Relaxed structures from a DFT study of interstitial Na at the coherent twin boundary on (111) in InAs (F-43m)

They can include metastable forms and reference structures, such as a clean host or a free molecule. Learned potentials proposed many of the starting structures, and made any amorphous part.

A guest at one site (As120In120Na, charge +1), relaxed in r2SCAN:
241
Lattice="12.9594 -7.4821 0 0 14.9643 0 0 0 35.287" pbc="T T T"
As 6.46 -3.729 2.622
As 10.673 -3.667 2.568
As 0.02 0.012 2.64
As 4.301 0.012 2.64
As 8.62 0.013 2.622
As 2.16 3.72 2.64
As 6.607 3.815 2.568
As 10.821 3.753 2.622
As 0 7.459 2.622
As 4.321 7.459 2.622
As 8.66 7.495 2.622
As 2.16 11.077 2.568
In 12.773 -4.879 3.435
In 4.507 2.603 3.435
In 2.161 13.503 3.435
In 6.469 -1.24 3.523
In 10.781 -1.202 3.528
In 8.689 2.49 3.528
In 12.932 2.456 3.528
In 2.161 6.223 3.523
In 10.812 6.243 3.523
In 6.5 6.28 3.528
In 4.349 9.938 3.528
In 8.592 9.972 3.528
Na 2.161 1.248 4.404
As 2.161 -1.228 6.144
As 0.017 2.486 6.143
As 4.304 2.486 6.143
As 8.641 -4.986 6.165
As 6.478 -1.245 6.162
As 10.799 -1.247 6.165
As 8.64 2.496 6.165
As 2.161 6.233 6.162
As 6.482 6.235 6.165
As 10.803 6.237 6.162
As 0.002 9.977 6.165
As 4.319 9.976 6.165
In 10.805 -6.232 7.048
In 4.318 -2.49 7.048
In 6.477 1.25 7.048
In 0.002 4.985 7.048
In 4.32 4.985 7.048
In 0.004 12.474 7.048
In 8.638 -2.491 7.055
In 10.801 1.248 7.061
In 8.644 4.991 7.055
In 2.161 8.727 7.055
In 6.481 8.73 7.061
In 2.161 1.248 7.283
As 10.796 -6.234 9.698
As 4.322 -2.496 9.699
As 8.638 -2.491 9.703
As 6.484 1.248 9.698
As 10.8 1.248 9.707
As -0.001 4.993 9.699
As 4.322 4.993 9.698
As 8.642 4.991 9.703
As 12.958 4.986 9.699
As 2.16 8.728 9.703
As 6.48 8.73 9.707
As 2.16 1.248 9.863
In 8.637 -4.984 10.589
In 12.916 -4.962 10.623
In 6.479 -1.245 10.59
In 10.796 -1.245 10.589
In 4.363 2.52 10.623
In 8.642 2.498 10.589
In 2.16 6.235 10.59
In 6.483 6.237 10.589
In 10.801 6.237 10.59
In 0.001 9.974 10.589
In 4.319 9.974 10.589
In 2.16 13.668 10.623
As 8.64 -4.986 13.228
As 6.481 -1.246 13.228
As 10.8 -1.246 13.228
As 8.64 2.496 13.228
As 2.16 6.238 13.228
As 6.481 6.236 13.228
As 10.799 6.236 13.228
As 0.001 9.978 13.228
As 4.32 9.978 13.228
As 12.953 -4.982 13.254
As 4.328 2.5 13.254
As 2.16 13.711 13.254
In 6.479 -3.741 14.111
In 10.79 -3.734 14.125
In 4.325 -0.001 14.119
In 8.641 0.003 14.111
In 2.16 3.749 14.119
In 6.489 3.748 14.125
In 10.8 3.741 14.111
In -0.001 7.484 14.111
In 4.321 7.484 14.111
In 8.639 7.485 14.111
In 12.954 7.481 14.119
In 2.16 11.214 14.125
As 6.48 -3.74 16.752
As 10.796 -3.738 16.763
As -0.001 0.001 16.758
As 4.321 0.001 16.758
As 8.64 0.002 16.752
As 2.16 3.744 16.758
As 6.483 3.745 16.763
As 10.8 3.743 16.752
As 0 7.484 16.752
As 4.32 7.484 16.752
As 8.64 7.484 16.752
As 2.16 11.221 16.763
In 10.798 -6.234 17.636
In 4.321 -2.494 17.636
In 8.636 -2.491 17.637
In 2.16 1.248 17.635
In 6.481 1.248 17.636
In 10.799 1.248 17.633
In -0.001 4.991 17.636
In 4.32 4.991 17.636
In 8.643 4.992 17.637
In 12.958 4.988 17.636
In 2.16 8.726 17.637
In 6.48 8.731 17.633
As 10.799 -6.234 20.278
As 4.32 -2.493 20.278
As 8.638 -2.492 20.279
As 2.16 1.248 20.278
As 6.48 1.248 20.278
As 10.799 1.248 20.276
As 0 4.99 20.278
As 4.32 4.99 20.278
As 8.641 4.99 20.279
As 2.16 8.728 20.279
As 6.48 8.73 20.276
As -0.001 12.471 20.278
In 8.638 -4.987 21.155
In 2.159 -1.247 21.154
In 6.479 -1.246 21.157
In 10.799 -1.246 21.155
In -0.001 2.495 21.154
In 4.32 2.495 21.154
In 8.64 2.495 21.155
In 2.159 6.235 21.157
In 6.48 6.236 21.155
In 10.8 6.236 21.157
In -0.001 9.976 21.155
In 4.319 9.976 21.155
As 8.639 -4.988 23.798
As 2.159 -1.247 23.797
As 6.479 -1.247 23.8
As 10.799 -1.247 23.798
As -0.001 2.495 23.797
As 4.32 2.495 23.797
As 8.639 2.495 23.798
As 2.159 6.235 23.8
As 6.479 6.236 23.798
As 10.799 6.236 23.8
As 0 9.977 23.798
As 4.319 9.977 23.798
In 6.479 -3.742 24.68
In 10.798 -3.741 24.68
In 0 0.001 24.678
In 4.318 0.001 24.678
In 8.639 0.001 24.68
In 12.958 0.001 24.68
In 2.159 3.74 24.678
In 6.479 3.741 24.68
In 10.799 3.741 24.68
In 4.32 7.483 24.68
In 8.638 7.483 24.68
In 2.159 11.223 24.68
As 6.48 -3.742 27.335
As 10.799 -3.741 27.336
As 0.002 0.001 27.333
As 4.318 0.001 27.333
As 8.641 0 27.335
As 2.16 3.739 27.333
As 6.48 3.741 27.335
As 10.799 3.74 27.335
As -0.001 7.483 27.335
As 4.32 7.483 27.335
As 8.638 7.482 27.335
As 2.16 11.223 27.336
In 8.641 -4.989 28.21
In 2.16 -1.247 28.208
In 6.479 -1.246 28.202
In 10.801 -1.247 28.21
In 0 2.494 28.208
In 4.32 2.494 28.208
In 8.639 2.494 28.21
In 2.16 6.233 28.202
In 6.479 6.235 28.21
In 10.802 6.236 28.202
In 0 9.977 28.21
In 4.321 9.977 28.21
As 6.476 -1.245 30.848
As 2.16 6.23 30.848
As 10.804 6.237 30.848
As 8.641 -4.989 30.858
As 2.16 -1.247 30.856
As 10.8 -1.248 30.858
As 0 2.493 30.856
As 4.319 2.494 30.856
As 8.639 2.493 30.858
As 6.479 6.234 30.858
As 0 9.977 30.858
As 4.32 9.977 30.858
In 10.802 -6.237 31.729
In 4.321 -2.491 31.729
In 8.634 -2.49 31.719
In 2.16 1.247 31.728
In 6.478 1.245 31.729
In 10.8 1.247 31.729
In 0.003 4.987 31.729
In 4.318 4.987 31.729
In 8.646 4.992 31.719
In 2.16 8.722 31.72
In 6.48 8.729 31.729
In 0 12.473 31.729
As 4.323 -2.488 34.381
As 8.622 -2.484 34.368
As 2.16 1.247 34.38
As 6.477 1.241 34.381
As 10.8 1.247 34.381
As 0.007 4.988 34.381
As 4.314 4.988 34.381
As 8.658 4.998 34.368
As 12.957 4.994 34.381
As 2.16 8.708 34.368
As 6.48 8.729 34.381
As 10.803 8.723 34.381
In 10.788 -3.734 35.201
In 6.493 3.749 35.201
In 2.161 11.209 35.201
In 0.007 0.004 35.267
In 4.315 0.004 35.267
In 8.642 0.005 35.26
In 12.955 -0.001 35.26
In 2.161 3.734 35.267
In 10.804 3.737 35.26
In 4.326 7.481 35.26
In 8.639 7.488 35.26
In 6.477 11.22 35.26

A guest at one site (As120In120Na, charge +1), relaxed in r2SCAN:
241
Lattice="12.9594 -7.4821 0 0 14.9643 0 0 0 35.287" pbc="T T T"
As 6.482 -3.739 2.625
As 10.801 -3.741 2.625
As 0 0 2.626
As 4.321 0 2.626
As 8.64 -0.001 2.625
As 2.161 3.743 2.626
As 6.48 3.742 2.625
As 10.799 3.743 2.625
As 0.003 7.483 2.625
As 4.319 7.483 2.625
As 8.641 7.481 2.625
As 2.161 11.224 2.625
In 8.641 -4.989 3.497
In 2.161 -1.246 3.498
In 6.481 -1.246 3.503
In 10.803 -1.245 3.497
In 0.002 2.495 3.498
In 4.32 2.495 3.498
In 8.64 2.493 3.497
In 2.161 6.236 3.503
In 6.479 6.237 3.497
In 10.801 6.236 3.503
In 0 9.978 3.497
In 4.322 9.978 3.497
As 2.161 -1.245 6.146
As 10.804 -1.245 6.144
As 0.002 2.494 6.146
As 4.319 2.494 6.146
As 8.64 2.491 6.144
As 12.957 2.498 6.144
As 6.477 6.237 6.144
As 4.324 9.98 6.144
As 8.641 9.973 6.144
As 6.482 -1.247 6.152
As 2.161 6.238 6.152
As 10.799 6.235 6.152
In 10.803 -6.233 7.026
In 4.319 -2.492 7.026
In 8.648 -2.497 7.016
In 2.161 1.248 7.026
In 6.479 1.249 7.026
In 10.801 1.248 7.025
In 0.001 4.987 7.026
In 4.321 4.987 7.026
In 8.634 4.985 7.016
In 2.161 8.738 7.016
In 6.481 8.73 7.025
In 0.003 12.472 7.026
As 10.803 -6.229 9.688
As 8.658 -2.504 9.674
As 12.957 -2.499 9.688
As 2.16 1.247 9.687
As 10.8 1.247 9.686
As 6.477 1.253 9.688
As 4.323 4.983 9.688
As 8.622 4.978 9.674
As 6.48 8.73 9.686
As 2.16 8.751 9.674
As 0.007 12.471 9.688
As 4.314 12.471 9.688
In 6.493 -1.254 10.506
In 10.787 6.228 10.506
In 2.16 6.25 10.506
In 2.16 -1.24 10.572
In 10.803 -1.243 10.564
In 0.006 2.491 10.572
In 4.314 2.491 10.573
In 8.641 2.489 10.564
In 12.954 2.496 10.564
In 6.476 6.239 10.564
In 4.325 9.978 10.564
In 8.638 9.971 10.564
As 8.659 -5 13.213
As 6.607 -1.32 13.159
As 10.82 -1.257 13.213
As 2.16 -1.225 13.231
As 0.019 2.483 13.231
As 4.301 2.483 13.231
As 8.621 2.482 13.213
As 6.46 6.225 13.213
As 10.672 6.162 13.159
As 2.16 6.382 13.159
As -0.001 9.999 13.213
As 4.321 9.999 13.213
In 4.507 -0.108 14.026
In 2.16 3.957 14.026
In 12.772 7.374 14.026
In 10.81 -3.747 14.112
In 8.687 0.006 14.12
In 12.931 0.039 14.119
In 6.469 3.735 14.112
In 10.78 3.697 14.119
In 4.348 7.521 14.12
In 8.592 7.488 14.119
In 2.16 11.235 14.112
In 6.499 11.179 14.119
Na 2.16 1.247 14.99
As 0.016 0.009 16.736
As 4.304 0.009 16.736
As 2.16 3.723 16.736
As 6.479 -3.74 16.757
As 10.799 -3.741 16.752
As 8.638 0 16.757
As 6.48 3.741 16.752
As 10.8 3.742 16.757
As 0.001 7.481 16.757
As 4.319 7.481 16.757
As 8.641 7.482 16.757
As 2.16 11.223 16.752
In 10.803 -6.233 17.635
In 4.316 -2.492 17.635
In 8.64 -2.495 17.642
In 6.475 1.249 17.635
In 10.799 1.247 17.648
In 0 4.983 17.635
In 4.319 4.983 17.635
In 8.638 4.987 17.642
In 2.159 8.73 17.642
In 6.479 8.729 17.648
In 0.003 12.473 17.635
In 2.16 1.247 17.867
As 4.325 -2.495 20.277
As 8.639 -2.494 20.281
As 6.483 1.243 20.277
As 10.799 1.247 20.286
As 0.002 4.993 20.277
As 4.317 4.993 20.277
As 8.639 4.988 20.281
As 12.954 4.987 20.277
As 2.159 8.729 20.282
As 6.479 8.729 20.286
As 10.796 8.725 20.277
As 2.159 1.247 20.441
In 8.638 -4.987 21.166
In 12.915 -4.963 21.199
In 6.481 -1.249 21.172
In 10.797 -1.247 21.167
In 4.362 2.519 21.199
In 8.64 2.495 21.166
In 2.159 6.237 21.172
In 6.481 6.235 21.167
In 10.797 6.234 21.172
In 0 9.974 21.166
In 4.319 9.974 21.167
In 2.159 13.667 21.199
As 8.64 -4.988 23.806
As 12.951 -4.984 23.83
As 6.481 -1.248 23.809
As 10.799 -1.248 23.806
As 4.326 2.498 23.83
As 8.638 2.494 23.806
As 2.159 6.237 23.809
As 6.479 6.234 23.806
As 10.797 6.234 23.809
As 0 9.976 23.806
As 4.319 9.976 23.806
As 2.159 13.708 23.83
In 10.79 -3.737 24.708
In 4.324 -0.003 24.701
In 8.641 0.001 24.695
In 12.956 0.001 24.695
In 2.159 3.746 24.701
In 6.488 3.746 24.708
In 10.799 3.738 24.695
In 4.321 7.483 24.695
In 8.637 7.483 24.695
In 12.954 7.479 24.701
In 2.159 11.212 24.709
In 6.479 11.22 24.695
As 6.479 -3.741 27.345
As -0.001 0 27.349
As 4.32 0 27.349
As 8.639 0.001 27.345
As 2.16 3.742 27.349
As 10.8 3.741 27.345
As -0.001 7.482 27.345
As 4.32 7.482 27.345
As 8.639 7.483 27.345
As 10.796 -3.739 27.355
As 6.483 3.743 27.355
As 2.16 11.22 27.355
In 2.16 -1.248 28.228
In 6.481 -1.248 28.226
In 10.799 -1.244 28.229
In -0.001 2.495 28.228
In 4.321 2.495 28.228
In 8.643 2.493 28.229
In 12.957 2.492 28.229
In 2.16 6.237 28.226
In 6.481 6.238 28.229
In 10.798 6.235 28.226
In 4.322 9.974 28.229
In 8.637 9.976 28.229
As 8.639 -4.989 30.869
As 2.16 -1.247 30.869
As 6.48 -1.247 30.868
As 10.8 -1.246 30.869
As 0 2.494 30.869
As 4.32 2.494 30.869
As 8.64 2.493 30.869
As 2.16 6.236 30.868
As 6.479 6.236 30.869
As 10.799 6.235 30.868
As -0.001 9.976 30.869
As 4.321 9.976 30.869
In 10.8 -6.235 31.745
In 4.32 -2.494 31.746
In 8.64 -2.494 31.745
In 2.16 1.247 31.747
In 6.48 1.247 31.745
In 10.8 1.247 31.749
In 0.001 4.989 31.745
In 4.32 4.989 31.746
In 8.64 4.988 31.745
In 2.16 8.73 31.745
In 6.48 8.73 31.749
In 0 12.471 31.745
As 10.8 -6.235 34.39
As 4.32 -2.493 34.39
As 8.641 -2.494 34.389
As 2.16 1.247 34.391
As 6.48 1.247 34.39
As 10.8 1.248 34.393
As 0.001 4.989 34.39
As 4.32 4.989 34.39
As 8.639 4.988 34.389
As 2.16 8.73 34.389
As 6.48 8.73 34.393
As 0 12.471 34.39
In 6.481 -3.739 35.266
In 10.801 -3.741 35.266
In 0 0 35.266
In 4.321 0 35.266
In 8.64 0 35.266
In 2.161 3.742 35.266
In 6.48 3.742 35.266
In 10.8 3.743 35.266
In 0.002 7.483 35.266
In 4.32 7.483 35.266
In 8.641 7.482 35.266
In 2.161 11.224 35.266

A guest at one site (As120In120Na, charge +1), relaxed in r2SCAN:
241
Lattice="12.9594 -7.4821 0 0 14.9643 0 0 0 35.287" pbc="T T T"
As 12.956 -7.482 2.64
As 6.461 -3.732 2.624
As 10.805 -3.742 2.64
As 4.31 -0.006 2.64
As 8.636 0.001 2.635
As 12.956 -0.017 2.624
As 2.147 3.74 2.64
As 6.491 3.75 2.624
As 10.793 3.75 2.64
As 4.316 7.483 2.635
As 8.642 7.476 2.64
As 2.159 11.232 2.64
In 8.626 -4.981 3.462
In 12.956 -4.997 3.534
In 2.148 -1.241 3.534
In 6.478 -1.242 3.512
In 10.792 -1.247 3.512
In 4.327 2.501 3.461
In 8.64 2.492 3.512
In 12.956 2.483 3.461
In 2.161 6.235 3.512
In 6.475 6.24 3.512
In 10.805 6.241 3.534
In 4.313 9.974 3.512
As 8.537 -4.928 6.113
As 12.958 2.378 6.113
As 4.42 2.554 6.113
As 12.958 -5.019 6.196
As 10.798 -1.266 6.162
As 2.13 -1.23 6.196
As 6.461 -1.236 6.161
As 8.655 2.505 6.161
As 2.158 6.216 6.161
As 6.495 6.246 6.161
As 10.826 6.252 6.196
As 4.301 9.987 6.161
In 10.643 -6.144 6.995
In 2.314 1.338 6.994
In -0.001 12.292 6.995
In 4.305 -2.485 7.058
In 8.622 -2.459 7.063
In 12.958 -2.509 7.058
In 6.516 1.245 7.063
In 10.777 1.217 7.063
In 4.335 5.023 7.062
In 8.652 4.998 7.058
In 2.18 8.699 7.063
In 6.441 8.728 7.063
Na 0 0.001 8.339
As 10.771 -6.217 9.709
As 4.336 -2.503 9.711
As 8.641 -2.487 9.713
As 6.484 1.243 9.713
As 10.794 1.246 9.713
As 2.189 1.265 9.709
As 0 5.007 9.711
As 4.319 4.995 9.713
As 8.624 4.98 9.711
As 2.166 8.728 9.713
As 6.476 8.726 9.713
As 0 12.437 9.709
In 8.604 -4.967 10.62
In 2.196 -1.267 10.623
In 6.483 -1.246 10.609
In 10.797 -1.244 10.609
In 0 2.537 10.623
In 4.355 2.515 10.62
In 8.639 2.491 10.609
In 2.162 6.238 10.609
In 6.476 6.236 10.609
In 10.763 6.215 10.624
In 0 9.936 10.62
In 4.321 9.973 10.609
As 6.485 -1.247 13.246
As 10.802 -1.244 13.246
As 8.641 2.493 13.246
As 2.164 6.238 13.246
As 6.481 6.235 13.246
As 4.325 9.975 13.246
As 8.642 -4.987 13.252
As 2.164 -1.247 13.252
As 0.003 2.496 13.253
As 4.324 2.495 13.252
As 10.802 6.235 13.253
As 0.003 9.976 13.252
In 6.48 -3.739 14.135
In 10.801 -3.735 14.133
In 0.003 0.001 14.132
In 4.329 -0.001 14.133
In 8.643 0 14.134
In 2.165 3.748 14.133
In 6.485 3.743 14.135
In 10.799 3.737 14.133
In 0.003 7.48 14.135
In 4.323 7.483 14.134
In 8.637 7.481 14.133
In 2.167 11.219 14.133
As 6.484 -3.741 16.773
As 10.804 -3.741 16.771
As 0.004 0 16.77
As 4.324 0 16.771
As 8.644 0 16.772
As 2.164 3.741 16.771
As 6.484 3.741 16.772
As 10.804 3.741 16.771
As 0.004 7.482 16.773
As 4.324 7.482 16.772
As 8.644 7.482 16.771
As 2.164 11.223 16.771
In 10.803 -6.235 17.653
In 4.324 -2.494 17.654
In 8.644 -2.494 17.655
In 2.165 1.247 17.653
In 6.484 1.247 17.654
In 10.804 1.247 17.654
In 0.004 4.988 17.654
In 4.324 4.988 17.654
In 8.644 4.988 17.654
In 2.165 8.729 17.654
In 6.484 8.729 17.654
In 0.004 12.47 17.653
As 10.804 -6.236 20.293
As 4.324 -2.495 20.294
As 8.644 -2.495 20.295
As 2.164 1.246 20.293
As 6.484 1.246 20.295
As 10.804 1.247 20.295
As 0.004 4.988 20.294
As 4.324 4.987 20.295
As 8.644 4.988 20.294
As 2.164 8.729 20.295
As 6.484 8.728 20.295
As 0.004 12.47 20.293
In 8.644 -4.989 21.174
In 2.164 -1.248 21.174
In 6.484 -1.248 21.175
In 10.803 -1.248 21.175
In 0.004 2.493 21.174
In 4.323 2.493 21.174
In 8.643 2.493 21.175
In 2.164 6.234 21.175
In 6.484 6.234 21.175
In 10.803 6.234 21.174
In 0.004 9.976 21.174
In 4.324 9.975 21.175
As 8.642 -4.989 23.816
As 2.163 -1.248 23.815
As 6.482 -1.248 23.816
As 10.802 -1.248 23.816
As 0.002 2.493 23.815
As 4.322 2.493 23.816
As 8.642 2.493 23.816
As 2.162 6.234 23.816
As 6.482 6.234 23.816
As 10.802 6.234 23.815
As 0.002 9.975 23.816
As 4.322 9.975 23.816
In 6.482 -3.743 24.7
In 10.801 -3.742 24.7
In 0.002 -0.001 24.698
In 4.322 -0.001 24.7
In 8.642 -0.001 24.699
In 2.162 3.74 24.7
In 6.481 3.74 24.7
In 10.801 3.74 24.7
In 0.002 7.481 24.7
In 4.322 7.481 24.699
In 8.641 7.481 24.7
In 2.162 11.222 24.7
As 6.48 -3.742 27.353
As 10.799 -3.741 27.353
As 0 -0.001 27.351
As 4.32 -0.001 27.353
As 8.64 -0.001 27.352
As 2.16 3.741 27.353
As 6.479 3.74 27.353
As 10.799 3.74 27.353
As 0 7.482 27.353
As 4.32 7.481 27.352
As 8.639 7.481 27.353
As 2.16 11.222 27.353
In 8.64 -4.989 28.23
In 2.16 -1.247 28.227
In 6.481 -1.248 28.229
In 10.799 -1.247 28.229
In 0 2.493 28.228
In 4.32 2.493 28.229
In 8.639 2.493 28.229
In 2.16 6.235 28.229
In 6.479 6.235 28.229
In 10.8 6.235 28.227
In 0 9.976 28.23
In 4.32 9.975 28.229
As 12.957 -4.99 30.873
As 6.479 -1.248 30.875
As 10.796 -1.246 30.875
As 4.317 2.493 30.876
As 8.635 2.492 30.875
As 12.957 2.494 30.876
As 2.157 6.236 30.875
As 6.475 6.234 30.875
As 10.798 6.235 30.873
As 4.318 9.974 30.875
As 8.637 9.975 30.876
As 2.156 13.718 30.873
In 12.957 -2.496 31.743
In 2.157 1.247 31.75
In 8.638 4.988 31.743
In 12.957 4.988 31.75
In 10.797 8.729 31.75
In 4.316 12.47 31.743
In 8.639 -2.495 31.751
In 6.476 1.245 31.751
In 10.796 1.249 31.751
In 4.315 4.987 31.751
In 2.158 8.731 31.751
In 6.478 8.727 31.751
As 8.638 -2.495 34.401
As 12.955 -2.497 34.391
As 2.155 1.247 34.4
As 6.473 1.245 34.401
As 10.795 1.25 34.401
As 4.313 4.987 34.401
As 8.638 4.99 34.391
As 12.955 4.989 34.4
As 2.156 8.732 34.401
As 6.478 8.728 34.401
As 10.796 8.729 34.4
As 4.313 12.472 34.391
In 10.8 -3.742 35.274
In 4.312 -0.003 35.274
In 8.636 0 35.27
In 12.956 -0.005 35.262
In 2.151 3.74 35.274
In 6.48 3.744 35.262
In 10.795 3.746 35.274
In 4.316 7.482 35.27
In 8.639 7.479 35.274
In 12.956 7.482 35.274
In 2.157 11.228 35.274
In 6.471 11.226 35.262

A guest at one site (As120In120Na, charge +1), relaxed in r2SCAN:
241
Lattice="12.9594 -7.4821 0 0 14.9643 0 0 0 35.287" pbc="T T T"
As 10.801 -3.746 2.633
As 4.321 -0.003 2.633
As 8.644 -0.006 2.629
As 2.161 3.736 2.636
As 6.479 3.736 2.633
As 10.8 3.737 2.614
As 0.002 7.477 2.633
As 4.319 7.477 2.633
As 8.637 7.476 2.629
As 2.161 11.223 2.629
As 6.48 11.219 2.614
As 0 14.961 2.633
In 6.482 -1.256 3.492
In 10.803 -1.252 3.507
In 2.161 -1.249 3.507
In 0.001 2.49 3.51
In 4.32 2.49 3.51
In 8.645 2.491 3.492
In 12.957 2.494 3.492
In 2.161 6.23 3.51
In 6.478 6.23 3.507
In 10.799 6.226 3.492
In 4.324 9.976 3.492
In 8.636 9.973 3.492
As 6.484 -1.264 6.14
As 8.653 2.494 6.14
As 12.95 2.499 6.14
As 10.797 6.218 6.14
As 4.33 9.981 6.14
As 8.628 9.976 6.14
As 10.802 -1.252 6.158
As 2.161 -1.249 6.158
As 0.004 2.492 6.164
As 4.317 2.492 6.164
As 2.161 6.227 6.164
As 6.479 6.23 6.159
In 4.322 -2.494 7.035
In 8.644 -2.5 7.035
In 12.957 -2.496 7.05
In 2.161 1.239 7.049
In 6.493 1.236 6.979
In 10.804 1.242 7.035
In 8.638 4.982 7.035
In 2.161 8.739 6.979
In 6.477 8.724 7.035
In 10.788 8.718 6.979
In 0.001 12.47 7.035
In 4.325 4.986 7.05
As 6.609 1.166 9.642
As 10.672 8.648 9.642
As 2.16 8.871 9.642
As 4.322 -2.477 9.694
As 8.66 -2.513 9.694
As 10.821 1.231 9.694
As 2.161 1.263 9.717
As 0.02 4.97 9.717
As 4.301 4.97 9.717
As 8.621 4.969 9.694
As 6.459 8.713 9.694
As -0.001 12.487 9.694
In 12.771 -5.104 10.51
In 4.509 2.378 10.51
In 2.16 6.447 10.51
In 6.499 -1.299 10.601
In 10.81 -1.259 10.593
In 2.16 -1.243 10.594
In 8.688 2.493 10.601
In 12.931 2.527 10.601
In 6.47 6.223 10.593
In 10.78 6.183 10.601
In 4.349 10.009 10.601
In 8.591 9.975 10.601
Na 2.16 3.735 11.47
As 6.48 -1.252 13.238
As 10.799 -1.252 13.233
As 0.015 2.497 13.218
As 4.306 2.497 13.218
As 8.639 2.488 13.238
As 2.16 6.211 13.218
As 6.481 6.23 13.233
As 10.8 6.23 13.238
As 0.002 9.97 13.238
As 4.319 9.97 13.238
As 8.641 9.97 13.238
As 2.161 13.71 13.233
In 10.803 -3.744 14.115
In 4.317 -0.005 14.116
In 8.64 -0.006 14.123
In 6.477 3.738 14.115
In 10.8 3.735 14.129
In 0 7.472 14.115
In 4.32 7.472 14.115
In 8.639 7.476 14.123
In 2.16 11.218 14.123
In 6.48 11.217 14.129
In 0.004 14.96 14.116
In 2.16 3.734 14.347
As 10.796 -3.75 16.757
As 4.325 -0.006 16.758
As 8.639 -0.005 16.762
As 6.484 3.732 16.757
As 10.8 3.736 16.766
As 0.002 7.482 16.757
As 4.318 7.482 16.757
As 8.64 7.477 16.762
As 12.954 7.476 16.758
As 2.16 11.218 16.762
As 6.48 11.218 16.766
As 2.16 3.736 16.922
In 8.638 -2.498 17.648
In 10.798 1.242 17.648
In 8.641 4.984 17.648
In 6.481 8.724 17.648
In 0 12.463 17.648
In 4.319 12.463 17.648
In 12.916 -2.474 17.681
In 2.16 1.191 17.681
In 6.481 1.241 17.653
In 4.363 5.008 17.681
In 2.16 8.726 17.653
In 10.798 8.723 17.653
As 8.64 -2.499 20.288
As 12.952 -2.494 20.313
As 2.16 1.233 20.313
As 6.481 1.241 20.291
As 10.799 1.242 20.288
As 4.327 4.988 20.313
As 8.639 4.984 20.288
As 2.16 8.726 20.291
As 6.48 8.724 20.288
As 10.798 8.724 20.291
As 0 12.466 20.288
As 4.319 12.466 20.288
In 12.954 -4.996 21.178
In 6.479 -1.254 21.172
In 10.79 -1.247 21.185
In 4.324 2.486 21.178
In 8.641 2.49 21.172
In 12.957 2.49 21.172
In 2.159 6.236 21.178
In 6.488 6.235 21.185
In 10.799 6.228 21.172
In 4.321 9.972 21.172
In 8.637 9.972 21.172
In 2.159 13.701 21.185
As 6.479 -1.252 23.812
As 10.796 -1.25 23.821
As -0.001 2.489 23.816
As 4.32 2.489 23.816
As 8.64 2.49 23.812
As 2.159 6.231 23.816
As 6.482 6.233 23.821
As 10.799 6.23 23.812
As -0.001 9.972 23.812
As 4.32 9.972 23.812
As 8.639 9.972 23.812
As 2.159 13.709 23.822
In 10.797 -3.746 24.7
In 4.32 -0.006 24.7
In 8.635 -0.002 24.702
In 2.159 3.737 24.7
In 6.48 3.736 24.7
In 10.799 3.737 24.699
In -0.001 7.479 24.7
In 4.319 7.479 24.7
In 8.642 7.48 24.702
In 12.957 7.477 24.7
In 2.159 11.214 24.702
In 6.479 11.219 24.699
As 10.799 -3.746 27.351
As 4.32 -0.004 27.351
As 8.639 -0.003 27.352
As 2.16 3.737 27.351
As 6.48 3.736 27.351
As 10.8 3.737 27.35
As 0 7.479 27.351
As 4.319 7.478 27.351
As 8.641 7.479 27.352
As 2.16 11.218 27.352
As 6.48 11.219 27.35
As -0.001 14.96 27.351
In 6.48 -1.251 28.229
In 10.8 -1.251 28.226
In 0 2.49 28.229
In 4.32 2.49 28.229
In 8.64 2.491 28.229
In 2.16 6.231 28.229
In 6.48 6.231 28.226
In 10.8 6.231 28.229
In 0 9.972 28.229
In 4.321 9.972 28.229
In 8.64 9.973 28.229
In 2.16 13.714 28.226
As 6.48 -1.251 30.872
As 10.801 -1.252 30.869
As 0 2.49 30.872
As 4.32 2.49 30.872
As 8.64 2.49 30.872
As 2.16 6.231 30.872
As 6.478 6.23 30.869
As 10.799 6.231 30.872
As 0 9.973 30.872
As 4.319 9.973 30.872
As 8.639 9.972 30.872
As 2.16 13.715 30.869
In 8.642 -2.498 31.746
In 2.16 1.244 31.748
In 6.48 1.243 31.748
In 10.801 1.242 31.746
In 0.001 4.984 31.748
In 4.32 4.984 31.748
In 8.638 4.984 31.746
In 2.16 8.726 31.748
In 6.479 8.724 31.746
In 10.799 8.725 31.748
In 0.001 12.468 31.746
In 4.319 12.468 31.746
As 8.643 -2.498 34.392
As 2.16 1.244 34.395
As 6.481 1.243 34.395
As 10.802 1.24 34.392
As 0.001 4.984 34.395
As 4.319 4.984 34.395
As 8.637 4.984 34.392
As 2.16 8.726 34.395
As 6.478 8.723 34.392
As 10.799 8.725 34.395
As 0.002 12.469 34.391
As 4.319 12.469 34.391
In 10.802 -3.745 35.27
In 4.32 -0.002 35.27
In 8.642 -0.005 35.267
In 2.161 3.737 35.272
In 6.479 3.737 35.27
In 10.8 3.737 35.255
In 0.002 7.477 35.27
In 4.319 7.477 35.27
In 8.638 7.477 35.267
In 2.161 11.222 35.267
In 6.48 11.219 35.255
In 0.001 14.962 35.27
